Relaxed surfaces of Ta2VIr (Fm-3m)

Miller indices refer to the conventional cell with roughly a = 6.3 Å. A slab's termination, or an adsorbate's site, needn't be the most stable one. Unless it was free, the lattice is the bulk crystal's, which may come from another functional.

A (110) slab (4 Ir, 8 Ta and 4 V atoms), relaxed in RPBE:
16
Lattice="4.5078 0 0 0 6.3749 0 0 0 21.6617" pbc="T T F"
V 0 0 7.506
Ta 2.254 1.612 7.495
Ta 2.254 4.763 7.495
Ir 0 3.187 7.567
Ir 2.254 0 9.71
Ta 0 1.592 9.673
V 2.254 3.187 9.689
Ta 0 4.783 9.673
V 0 0 11.973
Ta 2.254 1.595 11.989
Ir 0 3.187 11.952
Ta 2.254 4.78 11.989
Ir 2.254 0 14.094
Ta 0 1.576 14.167
V 2.254 3.187 14.155
Ta 0 4.799 14.167

A (110) slab with O added as an adsorbate (8 Ir, 1 O, 16 Ta and 8 V atoms), relaxed in RPBE with the first 16 atoms held:
33
Lattice="4.5078 6.3749 0 -4.5078 6.3749 0 0 0 21.6617" pbc="T T F"
Ta -2.254 4.763 6.245
Ta 2.254 4.763 6.245
Ta -2.254 7.987 6.245
Ta 2.254 7.987 6.245
V 0 0 6.256
Ir 0 3.187 6.317
V 0 6.375 6.256
Ir 0 9.562 6.317
Ta 0 1.592 8.423
V -2.254 3.187 8.439
V 2.254 3.187 8.439
Ta 0 4.783 8.423
Ta 0 7.967 8.423
Ta 0 11.158 8.423
Ir -2.254 6.375 8.46
Ir 2.254 6.375 8.46
Ir 0.01 3.187 10.719
Ta -2.248 4.786 10.744
Ta 2.256 4.782 10.727
V -0.005 6.378 10.709
V 4.503 6.372 10.709
Ta -2.252 7.968 10.727
Ta 2.259 7.964 10.744
Ir -0.008 9.562 10.701
Ir -2.303 6.394 12.833
Ir 2.205 6.356 12.833
Ta -0.022 7.917 12.913
V -2.219 9.562 12.88
V 2.134 9.562 12.906
Ta -0.022 11.207 12.913
Ta 0.006 1.607 13.003
Ta 0.006 4.768 13.003
O -0.81 3.187 14.06

A (110) slab with O added as an adsorbate (8 Ir, 1 O, 16 Ta and 8 V atoms), relaxed in RPBE with the first 16 atoms held:
33
Lattice="4.5078 6.3749 0 -4.5078 6.3749 0 0 0 21.6617" pbc="T T F"
Ta -2.254 4.763 6.245
Ta 2.254 4.763 6.245
Ta -2.254 7.987 6.245
Ta 2.254 7.987 6.245
V 0 0 6.256
Ir 0 3.187 6.317
V 0 6.375 6.256
Ir 0 9.562 6.317
Ta 0 1.592 8.423
V -2.254 3.187 8.439
V 2.254 3.187 8.439
Ta 0 4.783 8.423
Ta 0 7.967 8.423
Ta 0 11.158 8.423
Ir -2.254 6.375 8.46
Ir 2.254 6.375 8.46
Ir 0 3.187 10.725
Ta -2.244 4.775 10.737
Ta 2.244 4.775 10.737
V 0 6.41 10.699
Ta -2.264 7.975 10.737
Ta 2.264 7.975 10.737
Ir 0 9.562 10.711
V 0 12.715 10.699
Ir -2.254 6.376 12.828
Ir 2.254 6.376 12.828
V -2.253 3.188 12.908
V 2.253 3.188 12.908
Ta 0 7.981 12.915
Ta 0 11.144 12.915
Ta 0 1.507 12.993
Ta 0 4.869 12.992
O 0 3.188 14.1
